Relaxed structures from a DFT study of interstitial H in a stack of monoclinic HfO2(010) between TiN(001) electrodes

They can include metastable forms and reference structures, such as a clean host or a free molecule. Learned potentials proposed many of the starting structures, and made any amorphous part.

A periodic cell (HHf56N60O112Ti60), relaxed in r2SCAN:
289
Lattice="10.59 0 0 3.6134 10.0883 0 0.1023 0.1834 29.9502" pbc="T T T"
Ti 7.373 0.645 0.05
Ti 3.295 1.369 0.026
Ti 8.028 4.883 0.019
N 5.959 5.288 0.015
N 12.421 6.143 0.017
Ti 6.281 7.396 0.021
Ti 8.651 9.083 0.011
N 6.578 9.463 0.014
N 9.415 0.23 0.062
N 5.31 1.072 0.062
Ti 9.699 2.345 0.066
Ti 5.705 3.158 0.055
Ti 1.481 4.097 0.061
N 10.711 8.65 0.063
Ti 4.48 9.824 0.065
Ti 12.697 8.235 0.155
Ti 9.428 0.261 2.148
N 7.378 0.664 2.136
N 3.268 1.492 2.084
Ti 1.211 1.912 2.087
N 9.745 2.352 2.111
Ti 7.694 2.776 2.117
N 5.639 3.183 2.105
Ti 3.583 3.616 2.061
N 1.524 4.019 2.113
Ti 10.064 4.464 2.101
N 8.004 4.871 2.097
Ti 5.955 5.29 2.102
N 3.899 5.703 2.09
Ti 12.422 6.108 2.13
N 10.372 6.55 2.132
Ti 8.317 6.966 2.109
N 6.272 7.374 2.099
Ti 4.226 7.787 2.084
N 12.739 8.229 2.123
N 8.623 9.063 2.128
Ti 6.585 9.471 2.124
N 4.514 9.899 2.112
Ti 5.317 1.069 2.15
Ti 10.659 8.644 2.164
N 9.433 0.244 4.234
N 5.323 1.085 4.239
Ti 3.265 1.508 4.207
N 1.215 1.92 4.2
Ti 9.746 2.339 4.215
N 7.687 2.768 4.231
Ti 5.631 3.198 4.194
N 3.581 3.598 4.214
Ti 1.535 4.013 4.214
N 10.011 4.404 4.19
Ti 8 4.872 4.245
N 5.95 5.28 4.227
Ti 3.908 5.692 4.238
N 12.485 6.162 4.194
Ti 6.261 7.371 4.235
N 4.21 7.802 4.207
Ti 12.739 8.238 4.248
N 6.571 9.483 4.235
Ti 4.513 9.904 4.209
Ti 7.384 0.669 4.255
Ti 10.368 6.546 4.299
N 8.321 6.965 4.252
N 10.68 8.65 4.271
Ti 8.633 9.05 4.257
H 11.213 5.315 5.384
Ti 9.446 0.251 6.328
Ti 5.327 1.105 6.327
N 3.271 1.494 6.324
Ti 1.227 1.905 6.297
N 9.748 2.36 6.33
Ti 7.662 2.769 6.341
Ti 3.608 3.577 6.346
N 3.877 5.7 6.342
N 6.251 7.373 6.334
Ti 4.219 7.797 6.321
N 12.741 8.221 6.339
N 4.515 9.898 6.314
N 7.386 0.684 6.363
N 5.634 3.186 6.382
N 1.592 3.926 6.389
Ti 10.088 4.468 6.379
N 8.008 4.856 6.36
Ti 5.942 5.267 6.355
Ti 12.393 6.1 6.353
N 10.302 6.673 6.439
Ti 8.287 6.97 6.404
Ti 10.669 8.704 6.402
N 8.622 9.086 6.356
Ti 6.572 9.477 6.359
Ti 7.393 0.795 8.429
Ti 3.253 1.514 8.398
N 1.226 1.916 8.375
Ti 9.798 2.265 8.381
Ti 1.561 3.958 8.395
Ti 7.914 4.774 8.411
Ti 3.91 5.677 8.403
Ti 10.418 6.532 8.394
Ti 6.18 7.348 8.389
N 4.2 7.796 8.404
Ti 12.818 8.298 8.376
Ti 8.611 9.174 8.382
Ti 4.508 9.918 8.375
N 9.46 0.251 8.488
N 5.328 1.092 8.462
N 7.679 2.78 8.459
N 3.549 3.573 8.484
N 6.569 9.454 8.541
Ti 5.574 3.146 8.619
N 10.056 4.44 8.587
N 5.93 5.261 8.57
N 12.431 6.157 8.559
N 8.343 6.963 8.559
N 10.665 8.687 8.566
O 3.198 1.329 10.451
O 9.93 2.253 10.481
O 3.843 5.625 10.504
O 6.376 7.315 10.507
O 4.508 9.885 10.462
O 7.713 0.647 10.553
O 5.238 3.339 10.631
O 12.097 4.24 10.609
O 7.978 4.922 10.599
O 12.646 8.35 10.57
O 10.438 6.579 10.688
Hf 8.331 6.904 10.705
O 8.578 8.987 10.73
Hf 10.644 8.959 10.716
Hf 10.001 4.153 10.768
Hf 6.417 9.493 10.76
Hf 12.624 6.305 10.863
Hf 9.702 0.334 11.161
Hf 5.714 5.232 11.264
Hf 3.221 3.059 11.364
O 5.264 6.662 12.611
O 1.687 2.682 12.714
O 9.709 4.203 12.804
O 4.128 4.271 12.83
O 10.993 9.009 12.796
O 6.289 9.337 12.827
O 9.328 1.391 12.923
O 4.194 1.714 12.882
O 6.759 4.284 12.893
O 12.573 6.16 12.86
O 8.523 6.819 12.861
O 3.341 9.109 12.861
Hf 4.812 8.063 13.788
Hf 10.733 2.724 13.854
Hf 5.444 3.022 13.868
Hf 9.905 7.826 13.994
Hf 8.241 5.023 14.125
Hf 3.75 0.281 14.251
Hf 2.895 5.177 14.302
Hf 12.7 9.963 14.289
O 5.568 1.187 14.882
O 9.982 6.118 14.93
O 10.758 1.035 14.986
O 4.484 6.266 15.018
O 1.501 3.808 15.232
O 8.592 8.843 15.153
O 6.832 3.764 15.348
O 4.21 3.722 15.392
O 9.435 3.713 15.371
O 11.25 8.742 15.383
O 5.988 8.872 15.353
O 3.325 8.721 15.47
O 7.294 6.254 15.584
O 8.177 1.141 15.714
O 2.822 1.248 15.68
O 12.571 6.206 15.813
Hf 6.464 0.15 16.39
Hf 10.884 5.113 16.436
Hf 5.591 5.196 16.375
Hf 4.729 10.161 16.475
Hf 8.17 2.879 16.841
Hf 7.32 7.917 16.806
Hf 2.875 2.918 16.874
Hf 12.622 7.903 16.918
O 6.44 1.834 17.516
O 1.151 1.851 17.515
O 5.633 6.898 17.512
O 10.868 6.857 17.546
O 8.754 9.297 17.779
O 4.31 4.3 17.883
O 9.595 4.259 17.893
O 3.468 9.323 17.945
O 1.662 4.28 17.961
O 6.951 4.29 17.959
O 6.128 9.328 17.964
O 11.395 9.323 17.996
O 3.8 1.845 18.315
O 9.071 1.826 18.349
O 8.238 6.868 18.308
O 2.959 6.873 18.383
Hf 5.543 2.916 19.005
Hf 10.811 2.887 19.018
Hf 4.697 7.926 19.034
Hf 9.958 7.933 18.996
Hf 8.235 5.125 19.44
Hf 7.399 10.197 19.425
Hf 2.96 5.136 19.462
Hf 12.674 10.191 19.458
O 5.534 1.161 20.097
O 10.807 1.157 20.092
O 4.697 6.183 20.102
O 9.965 6.203 20.112
O 6.83 3.742 20.475
O 1.53 3.757 20.46
O 5.959 8.817 20.463
O 8.605 8.815 20.53
O 11.246 8.796 20.5
O 9.462 3.74 20.556
O 4.188 3.752 20.572
O 3.319 8.801 20.566
O 2.885 1.153 20.904
O 7.305 6.203 20.889
O 12.649 6.201 20.949
O 8.168 1.149 20.973
Hf 1.122 0.152 21.59
Hf 5.62 5.139 21.607
Hf 10.897 5.146 21.574
Hf 10.04 10.217 21.611
Hf 2.902 2.851 22.047
Hf 7.315 7.919 21.994
Hf 12.629 7.942 22.03
Hf 8.23 2.857 22.111
O 1.162 1.87 22.681
O 10.932 6.836 22.744
O 5.581 6.888 22.701
O 6.463 1.801 22.821
O 9.612 4.348 23.027
O 1.752 4.263 23.096
O 4.323 4.285 23.107
O 6.947 4.252 23.103
O 6.127 9.343 23.071
O 8.732 9.345 23.082
O 11.408 9.311 23.122
O 3.449 9.403 23.055
O 8.254 6.863 23.429
O 9.276 1.834 23.543
O 3.741 1.833 23.603
O 2.953 6.967 23.589
Hf 10.886 3.052 24.211
Hf 9.944 7.908 24.167
Hf 4.71 8.11 24.165
Hf 5.468 2.903 24.273
Hf 3.004 5.215 24.548
Hf 8.175 5.155 24.597
Hf 7.344 10.075 24.631
Hf 12.62 10.109 24.654
O 5.202 1.25 25.526
O 11.862 4.801 25.461
O 4.733 6.555 25.525
O 0.913 1.839 25.633
O 9.375 3.78 25.625
O 6.799 3.918 25.603
O 9.622 6.352 25.577
O 8.56 8.719 25.592
O 11.152 8.882 25.57
O 5.866 9.066 25.613
O 4.136 3.956 25.716
O 3.301 8.866 25.691
O 7.973 1.352 25.761
Hf 10.004 10.15 26.626
Hf 6.034 5.431 26.917
Hf 10.525 4.86 27.047
Hf 7.913 2.859 27.218
Hf 8.495 7.27 27.234
Hf 4.56 8.122 27.228
Hf 1.164 1.822 27.623
O 8.131 5.062 27.729
O 3.189 1.809 27.795
Hf 3.72 3.736 27.773
O 4.121 5.917 27.844
O 6.435 7.359 27.75
O 9.879 2.794 27.878
O 5.838 3.508 27.884
O 1.644 4.031 27.877
O 10.386 6.651 27.925
O 4.502 9.985 27.932
O 8.906 9.155 27.983
O 7.339 1.073 28.055
N 4.281 7.987 29.746
N 1.288 2.058 29.886
N 7.807 2.969 29.891
N 3.69 3.783 29.887
N 10.165 4.646 29.934
Ti 3.994 5.975 29.942
Ti 10.499 6.748 29.938
N 8.42 7.149 29.872

A periodic cell (HHf56N60O112Ti60), relaxed in r2SCAN:
289
Lattice="10.59 0 0 3.6134 10.0883 0 0.1023 0.1834 29.9502" pbc="T T T"
Ti 7.375 0.643 0.046
Ti 3.292 1.368 0.026
Ti 5.705 3.159 0.05
Ti 8.026 4.885 0.021
N 5.96 5.287 0.016
Ti 3.894 5.791 -0.002
N 12.42 6.142 0.016
Ti 6.28 7.395 0.023
Ti 8.648 9.082 0.01
N 6.576 9.461 0.015
N 9.414 0.23 0.06
N 5.308 1.073 0.062
Ti 9.701 2.344 0.068
Ti 1.48 4.104 0.058
N 10.71 8.65 0.063
Ti 4.478 9.822 0.067
Ti 12.698 8.236 0.161
Ti 9.428 0.264 2.149
N 7.376 0.661 2.132
Ti 5.313 1.066 2.149
N 3.265 1.492 2.083
Ti 1.21 1.913 2.088
N 9.745 2.356 2.12
Ti 7.694 2.776 2.113
N 5.637 3.182 2.102
Ti 3.583 3.614 2.062
N 1.526 4.019 2.105
Ti 10.069 4.467 2.102
N 8.007 4.87 2.11
Ti 5.953 5.29 2.106
N 3.898 5.702 2.094
Ti 12.424 6.111 2.132
N 10.372 6.553 2.12
Ti 8.315 6.967 2.11
N 6.27 7.375 2.1
Ti 4.224 7.786 2.09
N 12.738 8.229 2.128
N 8.623 9.061 2.127
Ti 6.583 9.47 2.124
N 4.513 9.898 2.113
Ti 10.659 8.642 2.161
N 9.434 0.244 4.237
N 5.32 1.081 4.237
Ti 3.264 1.508 4.206
N 1.212 1.92 4.2
Ti 9.752 2.34 4.225
N 7.636 2.72 4.177
Ti 5.625 3.196 4.202
N 3.582 3.6 4.212
Ti 1.535 4.029 4.21
N 10.114 4.488 4.188
N 5.953 5.28 4.233
Ti 3.897 5.693 4.231
N 12.432 6.128 4.245
Ti 6.264 7.371 4.241
N 4.207 7.799 4.21
Ti 12.735 8.228 4.241
N 6.571 9.481 4.235
Ti 4.512 9.901 4.21
Ti 7.379 0.659 4.257
Ti 8.007 4.865 4.263
Ti 10.369 6.557 4.276
N 8.317 6.96 4.253
N 10.68 8.653 4.267
Ti 8.633 9.053 4.256
H 8.858 3.64 5.361
Ti 9.45 0.222 6.335
Ti 5.318 1.101 6.325
N 3.275 1.501 6.323
Ti 1.248 1.927 6.296
Ti 7.704 2.808 6.325
Ti 3.579 3.591 6.337
N 1.515 4.027 6.341
N 3.885 5.697 6.339
N 6.253 7.379 6.34
Ti 4.208 7.79 6.322
N 12.741 8.225 6.336
N 4.521 9.899 6.318
N 7.385 0.687 6.368
N 9.81 2.248 6.379
N 5.635 3.186 6.384
Ti 10.028 4.421 6.376
N 7.925 4.974 6.445
Ti 5.913 5.272 6.358
Ti 12.436 6.127 6.372
N 10.375 6.533 6.364
Ti 8.321 6.995 6.408
Ti 10.67 8.651 6.4
N 8.631 9.088 6.352
Ti 6.577 9.481 6.36
Ti 7.398 0.788 8.421
Ti 3.255 1.516 8.396
N 1.233 1.92 8.374
Ti 9.807 2.268 8.387
Ti 1.56 3.971 8.392
Ti 7.918 4.764 8.428
Ti 3.893 5.688 8.411
Ti 10.416 6.547 8.389
Ti 6.184 7.357 8.392
N 4.207 7.8 8.405
Ti 12.818 8.279 8.383
Ti 8.619 9.18 8.379
Ti 4.512 9.919 8.377
N 9.466 0.244 8.493
N 5.331 1.097 8.458
N 7.672 2.774 8.452
N 3.545 3.583 8.47
N 6.574 9.459 8.541
Ti 5.568 3.148 8.606
N 10.047 4.434 8.587
N 5.928 5.268 8.578
N 12.432 6.156 8.561
N 8.345 6.968 8.56
N 10.67 8.685 8.559
O 3.201 1.334 10.447
O 9.934 2.258 10.486
O 3.845 5.628 10.506
O 6.38 7.321 10.509
O 4.512 9.887 10.464
O 7.716 0.643 10.55
O 5.232 3.341 10.626
O 12.103 4.237 10.604
O 7.983 4.926 10.599
O 12.65 8.347 10.57
O 10.442 6.569 10.692
Hf 8.336 6.908 10.702
O 8.584 8.99 10.724
Hf 10.649 8.954 10.714
Hf 10.014 4.16 10.775
Hf 6.422 9.497 10.76
Hf 12.625 6.304 10.865
Hf 9.704 0.336 11.159
Hf 5.717 5.231 11.258
Hf 3.223 3.058 11.368
O 5.271 6.659 12.612
O 1.684 2.686 12.714
O 9.708 4.203 12.805
O 4.129 4.271 12.832
O 10.993 9.007 12.794
O 6.292 9.337 12.826
O 9.328 1.39 12.923
O 4.192 1.713 12.882
O 6.761 4.279 12.89
O 12.574 6.159 12.861
O 8.523 6.82 12.861
O 3.343 9.108 12.86
Hf 4.814 8.06 13.786
Hf 10.731 2.722 13.856
Hf 5.444 3.022 13.868
Hf 9.905 7.825 13.994
Hf 8.238 5.023 14.124
Hf 3.75 0.28 14.252
Hf 2.895 5.175 14.303
Hf 12.701 9.961 14.288
O 5.569 1.185 14.881
O 9.982 6.117 14.93
O 10.758 1.034 14.986
O 4.484 6.264 15.018
O 1.5 3.807 15.234
O 8.593 8.842 15.154
O 6.831 3.764 15.348
O 4.21 3.721 15.393
O 9.433 3.713 15.371
O 11.25 8.741 15.382
O 5.988 8.87 15.352
O 3.325 8.72 15.469
O 7.293 6.254 15.583
O 8.177 1.139 15.713
O 2.822 1.247 15.681
O 12.57 6.204 15.813
Hf 6.464 0.149 16.389
Hf 10.883 5.112 16.436
Hf 5.59 5.196 16.375
Hf 4.729 10.159 16.475
Hf 8.169 2.878 16.841
Hf 7.319 7.917 16.806
Hf 2.873 2.917 16.875
Hf 12.621 7.902 16.917
O 1.15 1.849 17.515
O 6.439 1.834 17.515
O 5.632 6.898 17.512
O 10.867 6.857 17.545
O 8.753 9.297 17.779
O 4.309 4.299 17.883
O 9.594 4.258 17.893
O 3.467 9.322 17.945
O 1.66 4.279 17.962
O 6.95 4.289 17.958
O 6.128 9.327 17.964
O 11.395 9.322 17.995
O 3.799 1.845 18.316
O 9.07 1.825 18.35
O 8.237 6.867 18.308
O 2.958 6.872 18.383
Hf 5.542 2.915 19.004
Hf 10.81 2.886 19.017
Hf 4.696 7.925 19.034
Hf 9.957 7.932 18.996
Hf 8.234 5.124 19.44
Hf 7.398 10.196 19.425
Hf 2.959 5.135 19.462
Hf 12.673 10.19 19.458
O 5.533 1.161 20.096
O 10.806 1.156 20.093
O 4.696 6.183 20.102
O 9.964 6.202 20.112
O 6.829 3.741 20.475
O 1.529 3.756 20.46
O 5.959 8.816 20.463
O 8.605 8.814 20.53
O 11.246 8.795 20.5
O 9.461 3.739 20.556
O 4.187 3.751 20.572
O 3.318 8.801 20.566
O 2.885 1.152 20.904
O 7.304 6.202 20.889
O 12.648 6.2 20.949
O 8.167 1.148 20.973
Hf 1.121 0.151 21.59
Hf 5.619 5.138 21.607
Hf 10.896 5.145 21.574
Hf 10.039 10.216 21.61
Hf 2.901 2.85 22.047
Hf 7.314 7.918 21.994
Hf 12.627 7.942 22.03
Hf 8.229 2.857 22.111
O 1.161 1.869 22.681
O 10.931 6.835 22.744
O 5.58 6.887 22.701
O 6.462 1.801 22.82
O 9.611 4.348 23.028
O 1.751 4.262 23.096
O 4.321 4.285 23.107
O 6.946 4.251 23.103
O 6.126 9.342 23.071
O 8.731 9.344 23.082
O 11.407 9.31 23.121
O 3.448 9.402 23.055
O 8.252 6.863 23.429
O 9.275 1.833 23.543
O 3.74 1.833 23.603
O 2.952 6.966 23.589
Hf 10.885 3.051 24.211
Hf 9.943 7.907 24.166
Hf 4.71 8.109 24.165
Hf 5.467 2.903 24.273
Hf 3.002 5.214 24.547
Hf 8.174 5.155 24.597
Hf 7.343 10.075 24.631
Hf 12.619 10.108 24.654
O 5.201 1.249 25.526
O 11.86 4.8 25.461
O 4.732 6.555 25.526
O 0.91 1.838 25.634
O 9.373 3.779 25.626
O 6.797 3.918 25.604
O 9.621 6.351 25.577
O 8.559 8.719 25.591
O 11.151 8.881 25.57
O 5.865 9.065 25.613
O 4.134 3.956 25.716
O 3.3 8.864 25.691
O 7.973 1.351 25.761
Hf 10.003 10.149 26.625
Hf 6.033 5.431 26.918
Hf 10.524 4.86 27.048
Hf 7.913 2.859 27.218
Hf 8.493 7.27 27.234
Hf 4.558 8.121 27.228
Hf 1.162 1.82 27.624
O 8.13 5.061 27.73
O 3.187 1.809 27.794
Hf 3.718 3.736 27.772
O 4.12 5.918 27.846
O 6.434 7.359 27.751
O 9.877 2.795 27.88
O 5.836 3.508 27.884
O 1.642 4.031 27.876
O 10.385 6.652 27.924
O 4.501 9.983 27.933
O 8.904 9.156 27.982
O 7.337 1.073 28.054
N 4.282 7.986 29.75
N 1.288 2.058 29.886
N 7.806 2.968 29.891
N 3.689 3.783 29.886
N 10.167 4.649 29.935
Ti 10.501 6.75 29.937
N 8.419 7.15 29.871

A periodic cell (HHf56N60O112Ti60), relaxed in r2SCAN:
289
Lattice="10.59 0 0 3.6134 10.0883 0 0.1023 0.1834 29.9502" pbc="T T T"
Ti 3.296 1.368 0.026
Ti 8.023 4.878 0.024
N 5.951 5.293 0.012
N 12.414 6.14 0.017
Ti 6.277 7.397 0.018
Ti 8.645 9.086 0.006
N 6.574 9.462 0.013
N 9.415 0.225 0.059
Ti 7.37 0.647 0.053
N 5.304 1.072 0.064
Ti 9.694 2.345 0.068
Ti 5.7 3.159 0.051
Ti 12.056 4.1 0.063
N 10.708 8.642 0.056
Ti 4.474 9.822 0.064
Ti 12.693 8.227 0.155
Ti 3.574 3.617 2.05
Ti 9.424 0.26 2.146
N 7.38 0.651 2.132
N 3.262 1.495 2.082
Ti 1.197 1.915 2.086
N 9.739 2.348 2.121
Ti 7.693 2.78 2.073
N 5.627 3.193 2.096
N 1.512 4.018 2.106
Ti 10.047 4.454 2.12
N 7.995 4.871 2.105
Ti 5.949 5.294 2.099
N 3.888 5.704 2.09
Ti 12.411 6.104 2.134
N 10.364 6.541 2.121
Ti 8.311 6.956 2.104
N 6.269 7.377 2.097
Ti 4.221 7.787 2.083
N 12.735 8.221 2.124
Ti 10.653 8.635 2.146
N 8.621 9.059 2.124
Ti 6.588 9.475 2.123
N 4.512 9.899 2.111
Ti 5.324 1.075 2.164
N 9.447 0.225 4.234
Ti 7.411 0.482 4.218
N 5.341 1.099 4.233
Ti 3.249 1.498 4.208
N 1.219 1.915 4.202
Ti 9.793 2.325 4.227
N 7.708 2.789 4.216
Ti 5.495 3.289 4.156
N 3.543 3.617 4.209
Ti 1.533 4.027 4.212
Ti 8 4.923 4.245
N 5.938 5.302 4.227
Ti 3.892 5.712 4.241
N 12.426 6.122 4.246
Ti 6.256 7.373 4.243
N 4.209 7.802 4.21
N 6.571 9.484 4.235
Ti 4.511 9.897 4.212
N 10.049 4.444 4.25
Ti 10.371 6.562 4.279
N 8.314 6.971 4.251
Ti 12.751 8.215 4.252
N 10.683 8.606 4.267
Ti 8.618 9.039 4.258
H 6.982 2.263 4.75
Ti 9.444 0.257 6.335
Ti 5.35 1.124 6.31
N 3.278 1.507 6.322
Ti 1.222 1.94 6.3
N 9.756 2.343 6.335
N 1.528 4.024 6.346
N 3.893 5.698 6.345
N 6.265 7.376 6.341
Ti 4.215 7.796 6.327
N 12.746 8.232 6.342
N 4.524 9.91 6.319
N 7.4 0.676 6.361
N 5.638 3.199 6.38
Ti 3.583 3.589 6.352
Ti 10.052 4.439 6.396
N 7.999 4.877 6.368
Ti 5.945 5.257 6.359
Ti 12.423 6.12 6.378
N 10.377 6.546 6.367
Ti 8.327 6.946 6.409
Ti 10.675 8.658 6.417
N 8.637 9.081 6.356
Ti 6.589 9.494 6.359
Ti 7.718 2.818 6.471
Ti 7.403 0.791 8.434
N 5.333 1.099 8.448
Ti 3.256 1.516 8.394
N 1.236 1.926 8.37
Ti 9.813 2.282 8.396
Ti 1.564 3.987 8.4
Ti 7.93 4.783 8.432
Ti 3.905 5.695 8.41
Ti 10.429 6.534 8.395
Ti 6.191 7.361 8.387
N 4.215 7.806 8.407
Ti 12.83 8.282 8.383
Ti 8.619 9.188 8.376
Ti 4.521 9.923 8.376
N 9.473 0.25 8.487
N 7.68 2.78 8.513
N 3.55 3.587 8.476
N 6.577 9.462 8.537
Ti 5.573 3.15 8.615
N 10.063 4.443 8.591
N 5.936 5.274 8.569
N 12.446 6.162 8.563
N 8.351 6.97 8.554
N 10.675 8.684 8.562
O 3.207 1.335 10.446
O 9.952 2.255 10.492
O 3.854 5.638 10.508
O 6.385 7.325 10.505
O 4.519 9.888 10.461
O 7.726 0.645 10.559
O 5.235 3.345 10.63
O 12.107 4.242 10.61
O 7.983 4.929 10.608
O 12.658 8.349 10.569
O 10.448 6.575 10.692
Hf 8.342 6.909 10.697
O 8.588 8.992 10.722
Hf 10.655 8.956 10.712
Hf 10.01 4.158 10.773
Hf 6.427 9.498 10.763
Hf 12.631 6.306 10.87
Hf 9.712 0.336 11.163
Hf 5.726 5.233 11.262
Hf 3.225 3.059 11.37
O 5.287 6.662 12.616
O 1.691 2.688 12.72
O 9.713 4.204 12.808
O 4.132 4.274 12.834
O 10.998 9.005 12.795
O 6.294 9.341 12.827
O 9.332 1.39 12.926
O 4.197 1.714 12.883
O 6.765 4.278 12.893
O 12.581 6.165 12.865
O 8.528 6.822 12.859
O 3.348 9.109 12.861
Hf 4.818 8.06 13.788
Hf 10.734 2.724 13.857
Hf 5.447 3.023 13.869
Hf 9.907 7.827 13.993
Hf 8.243 5.025 14.124
Hf 3.753 0.282 14.253
Hf 2.896 5.173 14.306
Hf 12.704 9.961 14.29
O 5.571 1.187 14.883
O 9.985 6.118 14.93
O 10.76 1.035 14.989
O 4.486 6.264 15.018
O 1.502 3.807 15.237
O 8.595 8.843 15.153
O 6.833 3.765 15.35
O 4.212 3.721 15.395
O 9.435 3.713 15.372
O 11.253 8.742 15.383
O 5.99 8.871 15.352
O 3.328 8.72 15.471
O 7.296 6.254 15.584
O 8.179 1.14 15.714
O 2.823 1.247 15.682
O 12.573 6.204 15.816
Hf 6.466 0.149 16.39
Hf 10.884 5.113 16.437
Hf 5.592 5.195 16.377
Hf 4.731 10.159 16.476
Hf 8.17 2.879 16.841
Hf 7.322 7.917 16.806
Hf 2.875 2.917 16.876
Hf 12.623 7.902 16.918
O 1.152 1.849 17.517
O 6.441 1.833 17.516
O 5.634 6.898 17.512
O 10.869 6.857 17.547
O 8.755 9.297 17.779
O 4.31 4.299 17.884
O 9.595 4.259 17.894
O 3.468 9.322 17.946
O 1.661 4.28 17.963
O 6.951 4.289 17.959
O 6.13 9.327 17.964
O 11.396 9.323 17.996
O 3.801 1.845 18.316
O 9.071 1.826 18.35
O 8.238 6.867 18.308
O 2.96 6.872 18.384
Hf 5.543 2.915 19.004
Hf 10.811 2.886 19.018
Hf 4.698 7.924 19.034
Hf 9.959 7.932 18.996
Hf 8.235 5.124 19.44
Hf 7.399 10.196 19.425
Hf 2.96 5.135 19.463
Hf 12.674 10.19 19.458
O 5.534 1.16 20.097
O 10.807 1.156 20.093
O 4.697 6.182 20.103
O 9.965 6.202 20.113
O 6.83 3.741 20.476
O 1.529 3.756 20.461
O 5.959 8.816 20.463
O 8.605 8.814 20.531
O 11.246 8.795 20.5
O 9.462 3.739 20.557
O 4.187 3.751 20.572
O 3.318 8.8 20.566
O 2.885 1.151 20.904
O 7.304 6.202 20.889
O 12.648 6.2 20.949
O 8.167 1.148 20.973
Hf 1.121 0.15 21.59
Hf 5.619 5.138 21.607
Hf 10.896 5.145 21.574
Hf 10.039 10.215 21.611
Hf 2.902 2.849 22.047
Hf 7.314 7.917 21.993
Hf 12.627 7.942 22.029
Hf 8.229 2.856 22.11
O 1.161 1.868 22.681
O 10.931 6.835 22.745
O 5.58 6.886 22.701
O 6.462 1.8 22.821
O 9.611 4.347 23.028
O 6.946 4.249 23.103
O 1.751 4.261 23.095
O 4.321 4.284 23.107
O 6.126 9.341 23.071
O 8.73 9.343 23.083
O 11.406 9.31 23.122
O 3.448 9.403 23.055
O 8.252 6.861 23.428
O 9.274 1.832 23.543
O 3.74 1.832 23.603
O 2.952 6.966 23.588
Hf 10.884 3.049 24.21
Hf 9.942 7.906 24.166
Hf 4.709 8.108 24.163
Hf 5.467 2.902 24.274
Hf 3.002 5.214 24.546
Hf 8.173 5.152 24.596
Hf 7.342 10.074 24.63
Hf 12.617 10.108 24.654
O 5.199 1.249 25.527
O 11.861 4.799 25.46
O 4.731 6.554 25.524
O 0.908 1.837 25.634
O 9.372 3.777 25.625
O 6.796 3.918 25.606
O 9.619 6.35 25.577
O 8.557 8.717 25.591
O 11.15 8.879 25.57
O 5.863 9.065 25.613
O 4.133 3.956 25.716
O 3.298 8.864 25.69
O 7.972 1.35 25.764
Hf 10.002 10.147 26.624
Hf 6.029 5.43 26.92
Hf 10.522 4.857 27.043
Hf 7.908 2.856 27.227
Hf 8.491 7.267 27.234
Hf 4.557 8.121 27.223
Hf 1.159 1.82 27.624
O 8.125 5.062 27.73
O 6.431 7.359 27.75
O 3.183 1.807 27.795
Hf 3.714 3.735 27.77
O 4.114 5.919 27.843
O 9.876 2.794 27.88
O 5.828 3.507 27.884
O 1.637 4.03 27.879
O 10.38 6.645 27.927
O 4.499 9.982 27.933
O 8.901 9.153 27.982
O 7.333 1.066 28.055
N 4.279 7.986 29.751
N 1.285 2.056 29.888
N 7.802 2.968 29.871
N 3.679 3.786 29.882
N 10.161 4.645 29.945
Ti 3.985 5.976 29.94
Ti 10.495 6.746 29.938
N 8.413 7.152 29.872
